Relaxed structures from a DFT study of the reaction Si-N + NH3 → Si-NH2 + H-N of one molecule with one Si-N bond in hydrogenated amorphous silicon nitride (SiN:H) with 20% H (modelled as Si44N62H26)

They can include metastable forms, forms that only their symmetry keeps from distorting, and reference structures, such as a clean host or a free molecule. Many lattices were held, and may come from another functional. Learned potentials proposed many of the starting structures, and made any amorphous part.

A cell of the film with the gas or its products, at a minimum along the reaction's path (29 H, 63 N and 44 Si atoms), relaxed in r2SCAN+rVV10:
136
Lattice="11.0568 -0.1076 -0.2274 -0.1073 10.9765 0.3192 -0.229 0.3193 11.3428" pbc="T T T"
Si 2.946 9.113 0.389
H 2.848 6.788 0.546
N 1.786 1.245 0.575
N 5.503 1.548 0.785
N 3.518 7.513 0.827
N 4.258 10.106 0.837
N 8.569 0.894 1.05
Si 4.691 3.035 0.989
N 6.059 4.131 1.015
N 8.85 4.013 1.056
Si 0.656 10.893 1.21
H 1.271 4.505 1.328
N 0.753 3.634 1.455
N 1.7 9.539 1.478
Si 6.919 0.977 1.6
Si 1.898 2.389 1.831
Si 10.31 3.938 1.945
H 10.051 8.842 1.895
N 10.928 0.18 2.142
N 3.38 3.231 2.066
Si 7.423 3.742 2.068
N 10.67 8.06 2.092
H 6.527 6.481 2.323
H 5.055 5.279 2.422
H 7.242 9.659 2.365
N 6.51 10.357 2.351
Si 9.498 1.076 2.518
Si 4.857 10.01 2.495
Si 3.808 7.197 2.562
N 7.028 2.165 2.843
N 10.628 5.385 2.775
Si 1.211 8.603 2.805
N 4.243 5.591 2.965
N 9.891 2.705 3.088
N 2.212 7.263 3.114
N 4.455 0.269 3.248
Si 10.094 6.947 3.197
N 1.947 1.505 3.327
N 4.813 8.44 3.276
Si 3.42 4.196 3.523
N 7.813 4.621 3.502
Si 7.194 6.205 3.607
N 8.516 7.316 3.67
Si 0.905 0.218 3.756
N 8.744 0.401 3.942
H 5.154 0.091 3.994
Si 3.471 1.39 4.078
H 2.178 7.054 4.107
Si 9.081 3.631 4.332
N 1.227 9.529 4.271
Si 7.372 1.457 4.422
N 1.921 4.523 4.394
N 4.209 2.99 4.545
Si 0.42 5.361 4.505
N 0.194 7.045 4.887
Si 5.604 8.282 4.895
N 6.109 6.628 4.952
H 1.845 3.742 5.053
N 10.272 4.467 5.249
Si 8.516 7.987 5.265
N 0.297 0.488 5.377
N 8.14 2.654 5.354
N 7.133 9.028 5.371
N 6.152 0.639 5.511
N 9.881 9.001 5.491
Si 9.627 10.717 5.54
N 3.142 0.594 5.593
Si 0.477 8.61 5.608
H 3.629 8.799 6.016
Si 4.7 3.714 6.08
H 3.77 4.848 6.14
N 8.411 6.513 6.245
N 4.637 8.842 6.179
Si 4.603 0.874 6.476
N 6.269 4.38 6.485
Si 6.721 6.085 6.508
Si 7.062 10.309 6.526
Si 9.658 5.356 6.602
Si 1.556 10.987 6.684
Si 7.565 3.291 6.83
N 8.648 10.924 6.903
N 1.387 9.202 7.082
N 4.451 2.432 7.242
H 0.852 5.456 7.516
N 8.761 4.262 7.561
N -0.012 5.959 7.699
N 7.335 1.941 7.832
N 1.631 0.801 7.887
H 4.052 5.317 7.897
Si 8.764 0.923 7.974
H 10.025 1.722 7.969
Si 4.916 9.016 7.964
N 6.523 9.784 8.003
N 6.188 6.867 8.059
H 9.355 3.717 8.182
N 4.165 10.753 8.164
H 0.711 0.996 8.281
N 3.529 7.833 8.343
H 9.308 8.078 8.385
Si 4.52 6.473 8.642
Si 1.971 8.47 8.689
N 9.155 7.18 8.848
H 4.897 11.089 8.836
Si 4.075 2.857 8.9
H 2.939 3.792 8.937
Si 10.613 6.332 9.057
Si 2.734 11.198 9.227
Si 6.77 2.234 9.419
Si 7.523 7.048 9.372
N 5.556 3.46 9.582
N 0.889 7.487 9.662
Si 6.877 10.067 9.729
N 3.564 1.435 9.847
N 8.484 11.125 9.829
N 5.224 9.094 9.851
N 6.154 0.624 9.961
N 2.324 9.727 10.014
N 8.152 2.843 10.226
N 10.2 5.057 10.167
N 7.405 5.54 10.221
H 4.358 9.464 10.211
N 4.677 6.019 10.282
N 7.517 8.536 10.34
H 5.365 8.266 10.425
H 0.722 7.986 10.539
Si 5.878 4.866 10.631
H 8.491 8.61 10.633
Si 8.648 4.453 10.686
Si 8.906 1.372 10.766
H 10.328 1.755 10.809
H -0.085 4.602 10.758
Si 4.752 0.778 10.958
H 1.879 1.819 10.987
H 4.301 6.623 11.02
H 3.717 3.647 11.101
H 10.58 10.643 11.257

A cell of the film with the gas or its products, at a minimum along the reaction's path (29 H, 63 N and 44 Si atoms), relaxed in r2SCAN+rVV10:
136
Lattice="10.9457 0.0126 0.1342 0.0137 10.8447 -0.291 0.1327 -0.2902 11.6509" pbc="T T T"
Si 2.144 7.438 -0.156
N 9.937 9.213 -0.11
Si 4.813 0.794 0.044
N 3.651 6.489 0.111
N 4.541 4.021 0.214
N 9.496 6.445 0.252
N 1.019 3.111 0.391
N 6.586 6.558 0.41
H 2.002 2.794 0.458
Si 6.183 3.366 0.513
Si 8.016 5.657 0.773
H 8.06 0.026 0.903
Si 0.153 1.698 0.947
Si 10.204 7.889 0.973
N 1.011 7.614 1.116
N 1.259 0.342 1.2
N 5.128 8.736 1.178
Si 3.876 5.277 1.329
H 1.797 4.334 1.417
N 4.664 0.602 1.753
Si 5.919 7.339 1.806
H 3.239 2.693 1.94
N 2.426 4.846 2.07
H 9.483 8.018 2.235
H 9.147 2.115 2.317
N 5.886 3.225 2.292
Si 4.461 9.919 2.263
H 7.611 8.719 2.435
N 10.146 2.03 2.516
Si 4.455 2.167 2.533
N 7.801 5.284 2.46
N 5.065 5.916 2.462
Si 1.553 10.616 2.493
N 2.823 9.435 2.56
Si 1.555 8.138 2.668
N 6.997 8.077 2.946
H 8.62 4.955 2.971
N 0.426 9.393 2.991
Si 6.24 4.771 3.097
H 0.113 4.693 3.224
Si 1.539 5.038 3.496
N 1.319 1.148 3.775
N 1.511 6.782 3.765
N 5.238 10.139 3.814
Si 10.538 1.453 4.104
N 4.021 1.855 4.173
H 9.403 7.543 4.184
Si 6.267 8.844 4.303
N 9.37 0.15 4.393
Si 10.411 9.623 4.469
H 0.917 7.046 4.558
Si 2.382 2.129 4.787
N 2.041 3.873 4.754
N 6.287 4.707 4.848
Si 5.215 0.852 4.913
N 6.778 1.582 4.92
N 9.714 8.146 4.948
N 5.558 7.516 5.098
H 4.53 7.53 5.341
H 2.379 8.103 5.311
Si 7.978 0.358 5.442
H 8.917 4.341 5.416
N 7.388 9.575 5.368
Si 6.828 3.224 5.632
H 1.523 4.059 5.62
N 10.722 2.023 5.75
N 0.385 10.045 5.727
N 8.488 3.496 5.773
H 3.189 9.794 5.794
Si 6.346 6.219 5.863
H 2.534 6.618 6.013
N 2.906 7.564 5.983
Si 8.451 8.363 6.102
N 2.17 1.366 6.413
N 7.93 6.757 6.48
H 0.296 9.35 6.465
Si 0.548 0.794 6.621
N 4.802 0.874 6.553
Si 9.417 2.453 6.731
H 5.399 8.898 6.809
Si 3.308 0.164 6.878
H 9.986 5.26 6.92
H 2.792 7.968 6.903
N 8.488 0.959 6.989
N 6.155 3.231 7.268
N 5.597 5.948 7.393
N 8.995 9.085 7.541
Si 8.931 5.924 7.727
N 5.291 8.766 7.811
Si 5.328 1.866 7.87
H 9.939 3.083 7.934
H 1.28 5.303 7.885
Si 9.052 -0.113 8.266
N 10.658 0.542 8.315
Si 6.309 4.665 8.278
H 7.849 2.415 8.436
Si 4.941 7.206 8.398
H 8.676 8.574 8.366
N 3.409 -0.106 8.58
N 3.247 6.887 8.625
N 6.142 0.639 8.745
N 7.979 4.888 8.734
H 10.403 7.524 8.704
Si 5.088 10.176 8.735
N 9.784 6.765 8.98
H 2.892 7.754 9.048
N 4.168 2.463 9.05
Si 2.078 5.726 9.063
H 1.622 9.649 9.091
N 8.066 2.355 9.425
Si 3.014 1.294 9.524
N 1.422 1.944 9.505
N 8.411 10.59 9.649
N 5.406 4.771 9.717
Si 0.299 0.693 9.757
N 1.149 10.091 9.876
Si 7.211 1.013 10.017
Si 8.641 3.805 10.014
N 2.47 4.326 10.005
N 5.453 7.437 10.032
Si 4.111 3.769 10.162
N 10.415 4.191 10.156
N 1.138 6.579 10.255
Si 1.036 3.375 10.379
Si 10.455 5.952 10.376
N 5.354 9.987 10.445
Si 5.432 6.021 10.915
H 10.888 8.992 10.909
N 3.334 0.784 11.135
Si 4.786 8.56 11.151
N 3.033 8.705 11.165
Si 2.261 10.264 11.194
Si 9.207 10.376 11.192
N 10.289 0.922 11.355
N 6.299 1.538 11.405
N 7.83 3.884 11.581

A cell of the film with the gas or its products, at a minimum along the reaction's path (29 H, 63 N and 44 Si atoms), relaxed in r2SCAN+rVV10:
136
Lattice="10.9457 0.0126 0.1342 0.0137 10.8447 -0.291 0.1327 -0.2902 11.6509" pbc="T T T"
N 7.667 4.127 0.024
Si 2.097 7.414 -0.018
N 9.904 9.211 -0.023
Si 4.761 0.739 0.134
N 3.58 6.442 0.237
N 4.493 3.982 0.305
N 9.469 6.425 0.328
N 6.573 6.569 0.402
N 0.955 3.147 0.483
H 1.926 2.805 0.594
Si 6.143 3.315 0.595
Si 7.975 5.63 0.822
H 8.022 0.015 0.978
Si 0.032 1.759 0.984
Si 10.131 7.878 1.049
N 1.13 0.396 1.211
N 5.084 8.706 1.173
N 0.944 7.57 1.265
Si 3.856 5.224 1.43
H 1.761 4.345 1.61
N 4.61 0.524 1.829
Si 5.944 7.352 1.814
H 3.212 2.636 1.958
N 2.417 4.841 2.249
H 9.409 8 2.307
H 9.011 2.064 2.37
N 5.861 3.17 2.371
Si 4.484 9.785 2.425
N 7.789 5.266 2.516
N 5.111 5.859 2.487
Si 1.327 10.758 2.498
N 10.015 2.049 2.572
Si 4.412 2.1 2.581
H 7.683 8.677 2.599
N 2.666 9.658 2.727
Si 1.393 8.162 2.795
H 8.635 4.973 3.002
N 6.969 8.07 2.999
N 0.293 9.457 3.019
Si 6.254 4.718 3.174
H 4.174 7.284 3.319
H 0.102 4.903 3.397
N 4.373 8.253 3.568
Si 1.552 5.117 3.678
N 1.193 1.248 3.816
H 2.732 9.758 3.757
N 5.304 10.314 3.895
N 1.673 6.901 3.969
Si 10.406 1.506 4.189
N 3.949 1.901 4.237
H 9.294 7.562 4.198
Si 6.082 8.772 4.338
H 3.785 8.451 4.375
N 9.26 0.18 4.467
Si 10.284 9.649 4.516
Si 2.32 2.157 4.857
N 1.969 3.909 4.912
N 6.315 4.677 4.937
H 1.411 7.214 4.908
Si 5.188 0.952 4.992
N 6.759 1.638 5.049
N 9.639 8.15 4.959
H 4.789 7.04 5.16
N 5.694 7.434 5.397
N 7.297 9.513 5.438
Si 7.872 0.316 5.545
H 8.965 4.254 5.486
H 1.389 4.045 5.748
N 0.323 10.026 5.742
N 10.641 2.023 5.844
Si 6.831 3.228 5.774
H 3.142 9.7 5.912
N 8.466 3.55 6.014
Si 6.503 6.127 6.036
Si 8.411 8.336 6.158
N 2.108 1.308 6.437
H 0.221 9.329 6.477
N 4.731 0.913 6.623
N 8.054 6.688 6.589
Si 0.484 0.763 6.668
Si 3.269 0.14 6.942
Si 9.366 2.41 6.887
H 5.584 8.868 6.911
N 8.431 0.91 7.085
H 10.069 5.16 7.116
H 3.003 6.427 7.255
N 6.153 3.209 7.405
N 5.704 5.909 7.531
N 8.99 9.05 7.59
Si 8.989 5.861 7.852
N 5.239 8.744 7.86
Si 5.282 1.853 7.962
H 1.093 5.294 8.05
H 9.94 2.992 8.088
N 3.183 6.65 8.238
Si 9.008 -0.16 8.341
N 10.621 0.503 8.369
Si 6.334 4.629 8.43
Si 4.85 7.169 8.386
H 8.74 8.498 8.414
H 7.763 2.425 8.546
N 3.356 -0.117 8.639
N 6.092 0.605 8.81
H 10.448 7.49 8.79
Si 5.026 10.146 8.787
N 8.003 4.859 8.874
N 4.123 2.439 9.138
Si 2.034 5.719 9.11
N 9.799 6.764 9.088
H 1.545 9.587 9.174
N 8.039 2.312 9.516
Si 2.969 1.271 9.6
N 1.379 1.935 9.589
N 8.358 10.538 9.717
Si 0.25 0.686 9.811
N 5.397 4.716 9.838
N 1.089 10.08 9.94
Si 7.16 0.971 10.084
Si 8.634 3.755 10.121
N 2.445 4.323 10.07
N 5.137 7.367 10.062
Si 4.075 3.741 10.247
N 10.399 4.173 10.256
N 1.151 6.571 10.365
Si 1.018 3.377 10.458
Si 10.457 5.933 10.47
N 5.271 9.948 10.489
Si 5.348 5.996 10.99
H 10.845 8.973 10.981
N 3.281 0.758 11.211
Si 4.663 8.553 11.202
Si 2.184 10.273 11.259
Si 9.157 10.364 11.257
N 10.205 0.943 11.389
N 2.924 8.712 11.363
N 6.247 1.491 11.474

A cell of the film after the reaction (29 H, 63 N and 44 Si atoms), relaxed in r2SCAN+rVV10:
136
Lattice="10.9457 0.0126 0.1342 0.0137 10.8447 -0.291 0.1327 -0.2902 11.6509" pbc="T T T"
N 7.641 4.15 0.009
Si 2.113 7.413 0.004
N 9.907 9.22 -0.007
Si 4.775 0.739 0.127
N 4.472 3.909 0.28
N 3.599 6.429 0.281
N 9.44 6.442 0.34
N 0.957 3.144 0.482
N 6.506 6.553 0.509
H 1.939 2.841 0.6
Si 6.146 3.292 0.588
Si 7.93 5.646 0.852
H 8.019 0.029 0.992
Si 0.067 1.745 1.014
Si 10.131 7.883 1.056
N 5.272 8.811 1.083
N 1.175 0.383 1.26
N 0.952 7.59 1.285
Si 3.843 5.125 1.425
H 1.664 4.401 1.582
N 4.614 0.511 1.828
H 3.247 2.666 2.031
Si 5.737 7.316 1.976
N 2.358 4.843 2.218
H 3.59 7.522 2.338
H 9.437 8.023 2.332
H 9.047 2.071 2.393
N 5.932 3.051 2.359
Si 4.522 9.75 2.356
N 7.822 5.2 2.532
N 5.113 5.622 2.466
Si 4.45 2.068 2.595
N 10.05 2.058 2.597
H 7.734 8.399 2.597
Si 1.389 10.756 2.557
Si 1.389 8.159 2.832
N 2.716 9.645 2.8
H 8.674 4.813 2.939
N 4.307 7.89 2.963
Si 6.284 4.615 3.15
N 6.95 7.968 3.08
N 0.326 9.472 3.063
H 0.11 4.854 3.472
Si 1.567 5.096 3.691
N 1.227 1.264 3.846
H 2.864 9.659 3.827
H 4.152 7.444 3.864
N 5.261 10.154 3.92
N 1.646 6.884 3.993
Si 10.449 1.531 4.214
N 3.982 1.822 4.245
H 9.414 7.517 4.266
Si 6.287 8.842 4.395
N 9.302 0.203 4.496
Si 10.322 9.671 4.557
Si 2.365 2.149 4.876
N 2.059 3.905 4.917
N 6.305 4.667 4.923
H 1.38 7.187 4.933
Si 5.192 0.854 5
N 9.691 8.163 5.005
N 6.748 1.593 5.054
N 5.575 7.514 5.26
H 8.914 4.286 5.503
N 7.385 9.564 5.495
Si 7.934 0.37 5.572
Si 6.809 3.218 5.763
H 1.573 4.079 5.803
N 0.338 10.06 5.787
N 10.675 2.051 5.872
Si 6.389 6.168 5.941
H 4.815 7.813 5.869
H 3.103 9.684 5.914
N 8.458 3.508 5.962
Si 8.463 8.332 6.193
N 2.136 1.325 6.465
H 0.274 9.355 6.517
N 4.741 0.85 6.627
N 7.974 6.717 6.56
Si 0.509 0.798 6.705
Si 3.26 0.113 6.949
Si 9.387 2.446 6.893
N 8.467 0.943 7.111
H 10.007 5.204 7.064
H 5.954 8.872 7.137
H 2.942 6.559 7.296
N 6.111 3.222 7.38
N 5.643 5.95 7.475
N 9.001 9.059 7.628
Si 8.936 5.883 7.834
N 5.196 8.76 7.809
Si 5.277 1.845 7.945
H 9.94 3.054 8.091
H 1.089 5.335 8.053
N 3.153 6.724 8.284
Si 9.035 -0.141 8.365
N 10.642 0.519 8.403
Si 6.284 4.661 8.393
Si 4.832 7.184 8.411
H 7.757 2.439 8.532
H 8.776 8.515 8.464
N 3.341 -0.125 8.648
N 6.109 0.601 8.777
N 7.957 4.874 8.844
H 10.439 7.472 8.78
Si 5.011 10.167 8.759
N 4.123 2.429 9.125
Si 2.019 5.742 9.132
N 9.778 6.757 9.079
H 1.565 9.578 9.212
N 8.026 2.328 9.504
Si 2.97 1.267 9.613
N 1.386 1.938 9.604
N 8.375 10.558 9.729
Si 0.27 0.68 9.848
N 5.366 4.749 9.82
N 1.111 10.074 9.978
Si 7.162 0.973 10.069
Si 8.602 3.776 10.114
N 2.439 4.332 10.064
N 5.181 7.367 10.067
Si 4.072 3.736 10.232
N 10.38 4.182 10.258
N 1.135 6.576 10.394
N 5.271 9.977 10.44
Si 1.007 3.382 10.46
Si 10.433 5.941 10.484
Si 5.363 6.007 11.029
H 10.862 9.001 11.014
N 3.289 0.758 11.223
Si 4.738 8.58 11.189
Si 2.216 10.262 11.294
Si 9.158 10.374 11.28
N 10.23 0.932 11.425
N 2.974 8.701 11.391
N 6.261 1.477 11.457

A cell of the film with the gas or its products, at a minimum along the reaction's path (29 H, 63 N and 44 Si atoms), relaxed in r2SCAN+rVV10:
136
Lattice="10.9457 0.0126 0.1342 0.0137 10.8447 -0.291 0.1327 -0.2902 11.6509" pbc="T T T"
N 7.683 4.14 0.047
Si 2.114 7.427 -0.048
N 9.916 9.188 0.012
Si 4.786 0.761 0.141
N 3.625 6.468 0.217
N 4.532 4.01 0.322
N 9.475 6.421 0.367
N 0.997 3.08 0.513
N 6.564 6.529 0.489
H 1.978 2.758 0.578
Si 6.164 3.337 0.615
Si 7.996 5.632 0.872
H 8.038 0.003 1.014
Si 0.129 1.67 1.063
Si 10.188 7.863 1.093
N 0.992 7.594 1.241
N 1.239 0.321 1.319
N 5.105 8.715 1.261
Si 3.857 5.26 1.432
H 1.786 4.313 1.511
N 4.648 0.578 1.852
Si 5.917 7.331 1.871
H 3.224 2.671 2.043
N 2.413 4.82 2.173
H 9.117 2.073 2.433
N 5.867 3.204 2.398
H 9.472 7.993 2.357
H 7.521 8.805 2.428
Si 4.452 9.895 2.358
N 10.117 1.996 2.632
Si 4.437 2.139 2.636
N 7.779 5.277 2.565
N 5.053 5.919 2.58
Si 1.546 10.598 2.61
N 2.818 9.414 2.679
Si 1.547 8.118 2.787
N 7.01 8.105 2.978
H 8.604 4.959 3.072
N 0.428 9.376 3.121
Si 6.231 4.744 3.2
H 0.096 4.65 3.311
Si 1.518 5.001 3.594
N 1.298 1.13 3.893
N 1.503 6.743 3.876
N 5.251 10.109 3.906
Si 10.515 1.429 4.221
N 4.002 1.814 4.273
H 9.412 7.54 4.285
Si 6.302 8.826 4.371
N 9.352 0.115 4.516
H 4.869 7.024 4.543
Si 10.416 9.608 4.596
H 0.895 7.005 4.66
N 2.053 3.86 4.849
Si 2.365 2.115 4.896
Si 5.201 0.822 5.018
N 6.767 1.548 5.028
N 6.272 4.675 4.952
N 5.597 7.441 5.135
N 9.728 8.125 5.061
H 2.692 6.977 5.433
H 8.915 4.285 5.49
N 7.375 9.523 5.494
Si 7.962 0.325 5.562
Si 6.81 3.191 5.747
H 1.69 4.119 5.773
H 3.171 9.873 5.807
N 10.692 2.005 5.862
N 8.464 3.479 5.903
H 1.998 8.391 5.876
N 0.395 10.027 5.86
Si 6.391 6.174 5.982
N 2.668 7.679 6.167
H 3.58 8.13 6.163
Si 8.472 8.328 6.218
N 2.149 1.385 6.532
N 7.96 6.727 6.585
H 0.176 9.392 6.627
Si 0.535 0.792 6.739
N 4.787 0.87 6.656
Si 9.392 2.427 6.852
H 5.578 8.877 6.945
Si 3.287 0.175 6.979
H 9.991 5.216 7.047
N 8.463 0.927 7.105
N 6.148 3.204 7.384
N 5.655 5.937 7.502
H 2.808 7.063 7.622
N 9.008 9.066 7.647
Si 8.939 5.883 7.853
N 5.227 8.73 7.886
Si 5.314 1.842 7.984
H 9.917 3.052 8.056
H 1.169 5.297 8.063
Si 9.032 -0.133 8.386
N 10.634 0.532 8.427
Si 6.31 4.642 8.392
N 3.23 6.717 8.549
Si 4.875 7.162 8.489
H 8.78 8.52 8.482
H 7.813 2.401 8.554
N 3.379 -0.119 8.672
N 6.118 0.597 8.847
H 10.467 7.436 8.796
Si 5.045 10.14 8.824
N 7.979 4.857 8.859
N 9.783 6.743 9.097
N 4.151 2.434 9.162
Si 2.062 5.699 9.179
H 1.592 9.563 9.228
N 8.044 2.32 9.537
Si 2.99 1.269 9.631
N 1.401 1.92 9.622
N 5.394 4.734 9.82
N 8.39 10.557 9.763
Si 0.284 0.664 9.868
N 1.125 10.06 9.986
Si 7.184 0.976 10.122
Si 8.632 3.766 10.133
N 2.449 4.296 10.134
N 5.363 7.396 10.121
Si 4.09 3.745 10.265
N 10.397 4.156 10.285
N 1.123 6.541 10.391
Si 1.02 3.349 10.502
Si 10.448 5.92 10.499
N 5.316 9.953 10.536
Si 5.395 5.987 11.01
H 10.865 8.965 11.027
N 3.307 0.758 11.243
Si 4.728 8.532 11.238
N 2.994 8.691 11.303
Si 2.231 10.241 11.306
Si 9.188 10.348 11.306
N 10.27 0.894 11.468
N 6.272 1.508 11.507

A cell of the film with the gas or its products, at a minimum along the reaction's path (29 H, 63 N and 44 Si atoms), relaxed in r2SCAN+rVV10:
136
Lattice="10.9457 0.0126 0.1342 0.0137 10.8447 -0.291 0.1327 -0.2902 11.6509" pbc="T T T"
N 7.741 4.164 0.011
Si 2.163 7.425 -0.012
N 9.995 9.205 0.022
Si 4.855 0.768 0.106
N 3.666 6.47 0.219
N 4.6 4.025 0.293
N 9.55 6.446 0.368
N 6.622 6.567 0.43
N 1.049 3.103 0.499
H 2.027 2.772 0.558
Si 6.232 3.349 0.584
Si 8.052 5.662 0.835
H 8.087 0.001 0.988
Si 0.166 1.705 1.045
Si 10.268 7.881 1.12
N 5.149 8.722 1.227
N 1.27 0.355 1.296
N 1.069 7.569 1.307
Si 3.914 5.255 1.423
H 1.849 4.244 1.61
N 4.754 0.601 1.816
Si 5.965 7.339 1.837
H 3.307 2.657 1.99
N 2.502 4.785 2.208
Si 4.532 9.93 2.316
H 9.165 2.134 2.423
N 5.947 3.215 2.365
H 9.525 8.021 2.366
H 7.594 8.787 2.434
N 7.843 5.299 2.526
N 5.132 5.915 2.529
N 10.167 2.069 2.615
Si 4.52 2.153 2.603
N 2.897 9.513 2.626
Si 1.603 10.65 2.585
Si 1.725 8.173 2.814
H 8.678 4.996 3.025
N 7.044 8.102 2.964
N 0.53 9.394 3.117
Si 6.3 4.761 3.163
H 0.277 5.043 3.532
Si 1.762 5.154 3.685
N 1.355 1.189 3.858
N 2.124 6.88 3.899
N 5.303 10.126 3.871
Si 10.575 1.483 4.196
N 4.072 1.838 4.241
H 9.48 7.539 4.258
Si 6.333 8.838 4.349
N 9.41 0.162 4.462
Si 10.462 9.643 4.545
H 4.755 7.146 4.679
Si 2.443 2.138 4.877
N 2.156 3.893 4.894
N 6.329 4.693 4.915
H 2.078 7.167 4.894
Si 5.252 0.826 4.988
N 6.81 1.564 5.003
N 9.746 8.173 5.011
N 5.607 7.481 5.142
N 7.421 9.556 5.446
Si 8.018 0.35 5.518
H 8.952 4.307 5.464
Si 6.854 3.204 5.712
N 10.758 2.055 5.843
H 1.635 4.079 5.758
N 0.376 10.078 5.831
N 8.507 3.497 5.877
Si 6.425 6.194 5.941
H 3.157 9.66 5.943
H 0.338 7.56 5.967
Si 8.498 8.364 6.178
N 2.217 1.33 6.484
N 1.148 7.252 6.516
N 4.822 0.805 6.623
N 7.994 6.76 6.553
H 0.183 9.442 6.599
Si 0.58 0.818 6.709
Si 9.443 2.453 6.825
H 5.351 8.864 6.852
Si 3.321 0.091 6.957
H 10.018 5.245 7.032
N 8.526 0.947 7.066
H 0.834 6.482 7.102
H 1.475 8 7.123
N 6.175 3.191 7.343
H 3.002 6.511 7.343
N 5.697 5.928 7.459
N 9.046 9.082 7.618
Si 8.964 5.917 7.835
Si 5.346 1.818 7.941
N 5.281 8.724 7.857
H 9.964 3.08 8.03
H 1.178 5.171 8.151
N 3.248 6.621 8.333
Si 9.092 -0.113 8.351
N 10.688 0.557 8.407
Si 6.347 4.633 8.351
Si 4.895 7.158 8.418
H 8.705 8.577 8.439
H 7.857 2.421 8.52
N 3.431 -0.127 8.663
N 6.171 0.594 8.817
N 8.016 4.86 8.817
H 10.405 7.538 8.835
Si 5.1 10.132 8.799
N 4.197 2.429 9.129
N 9.814 6.753 9.099
Si 2.108 5.681 9.184
H 1.645 9.601 9.213
N 8.105 2.331 9.499
Si 3.04 1.267 9.61
N 1.454 1.937 9.607
N 8.452 10.565 9.737
N 5.444 4.731 9.785
Si 0.326 0.69 9.852
N 1.169 10.087 9.971
Si 7.246 0.986 10.084
Si 8.685 3.782 10.097
N 2.519 4.3 10.14
N 5.284 7.375 10.07
Si 4.154 3.732 10.243
N 10.451 4.181 10.266
N 1.198 6.562 10.385
Si 1.075 3.363 10.493
Si 10.504 5.944 10.491
N 5.369 9.943 10.51
Si 5.427 5.981 10.982
H 10.94 8.98 11.033
N 3.366 0.761 11.225
Si 4.744 8.538 11.214
N 3.014 8.699 11.3
Si 2.27 10.262 11.297
Si 9.248 10.356 11.288
N 10.31 0.92 11.45
N 6.333 1.523 11.462

A cell of the film after the reaction (29 H, 63 N and 44 Si atoms), relaxed in r2SCAN+rVV10:
136
Lattice="10.9457 0.0126 0.1342 0.0137 10.8447 -0.291 0.1327 -0.2902 11.6509" pbc="T T T"
N 7.597 4.192 0.003
Si 2.041 7.424 0.003
Si 4.742 0.779 0.116
N 9.882 9.211 0.09
N 3.552 6.475 0.175
N 4.472 3.994 0.276
N 6.469 6.625 0.287
N 9.413 6.47 0.38
H 1.893 2.764 0.615
N 0.91 3.08 0.561
Si 6.102 3.362 0.57
Si 7.888 5.718 0.773
H 7.949 -0.007 1.011
Si 0.04 1.682 1.099
Si 10.162 7.871 1.175
N 4.996 8.739 1.161
N 1.159 0.347 1.34
Si 3.827 5.265 1.374
N 0.969 7.548 1.351
H 1.775 4.25 1.625
Si 5.863 7.382 1.726
N 4.64 0.614 1.824
H 3.184 2.664 2.03
N 2.435 4.799 2.206
H 7.402 8.961 2.166
Si 4.435 9.928 2.299
N 5.834 3.227 2.352
H 9.448 7.977 2.439
H 9.043 2.068 2.5
N 7.705 5.369 2.472
N 5.056 5.944 2.463
Si 4.411 2.162 2.612
Si 1.515 10.639 2.626
N 10.05 2.037 2.674
N 2.813 9.506 2.665
N 7.007 8.219 2.755
H 8.572 5.083 2.925
Si 1.639 8.165 2.852
Si 6.202 4.775 3.111
N 0.449 9.38 3.163
H 0.21 5.059 3.499
Si 1.69 5.162 3.685
N 5.255 10.113 3.847
N 1.277 1.181 3.902
N 2.033 6.878 3.947
Si 10.497 1.45 4.243
Si 6.371 8.852 4.222
N 3.993 1.836 4.261
H 4.938 7.035 4.422
H 9.562 7.436 4.385
N 9.366 0.118 4.528
Si 10.423 9.598 4.626
H 2.505 7.143 4.827
Si 2.362 2.151 4.905
N 2.076 3.907 4.903
N 6.281 4.656 4.863
N 5.756 7.403 4.919
Si 5.183 0.811 4.984
N 6.751 1.545 4.996
N 9.722 8.129 5.113
H 8.909 4.212 5.399
N 7.375 9.533 5.421
Si 7.958 0.333 5.541
Si 6.784 3.18 5.699
H 1.526 4.085 5.752
Si 6.454 6.161 5.821
H 3.012 9.893 5.757
N 10.66 2.042 5.879
N 8.419 3.51 5.939
H 3.975 8.387 5.892
N 0.354 10.071 5.89
Si 8.429 8.347 6.209
N 2.124 1.419 6.547
N 3.564 7.687 6.497
N 4.757 0.836 6.625
N 7.892 6.741 6.607
H 0.3 9.374 6.629
Si 0.503 0.828 6.761
H 2.653 8.063 6.768
Si 9.352 2.44 6.868
H 5.646 9.113 6.921
Si 3.24 0.167 6.953
H 9.952 5.246 7.05
H 4.677 5.336 7.004
N 8.42 0.941 7.097
N 6.066 3.216 7.328
N 5.51 5.871 7.296
H 2.745 6.168 7.403
N 8.914 9.073 7.661
Si 8.9 5.909 7.851
N 5.503 8.798 7.884
Si 5.25 1.842 7.953
H 9.875 3.07 8.07
Si 4.505 7.348 8.069
H 0.934 5.122 8.227
Si 8.987 -0.126 8.38
N 10.575 0.556 8.438
Si 6.266 4.623 8.365
N 3.102 6.302 8.354
H 7.794 2.396 8.533
H 8.503 8.593 8.465
N 3.365 -0.152 8.648
N 6.095 0.652 8.835
N 7.905 4.885 8.825
Si 5.084 10.152 8.807
H 10.303 7.538 8.86
N 4.067 2.429 9.121
N 9.705 6.758 9.121
Si 1.906 5.58 9.249
H 1.498 9.575 9.249
N 8.015 2.345 9.52
Si 2.928 1.243 9.613
N 1.333 1.913 9.648
N 5.298 4.743 9.738
N 8.346 10.572 9.767
Si 0.197 0.68 9.889
N 4.951 7.431 9.884
N 1.036 10.082 10.002
Si 7.156 1.007 10.112
Si 8.574 3.794 10.122
Si 4.019 3.731 10.244
N 2.365 4.248 10.23
N 10.323 4.178 10.315
N 1.065 6.549 10.427
Si 10.379 5.952 10.522
N 5.266 9.966 10.518
Si 0.937 3.323 10.557
Si 5.247 6.09 10.825
Si 4.572 8.555 11.134
H 10.828 8.988 11.101
N 3.247 0.754 11.234
N 2.857 8.712 11.32
Si 2.139 10.27 11.325
Si 9.127 10.348 11.326
N 10.187 0.911 11.497
N 6.229 1.528 11.478
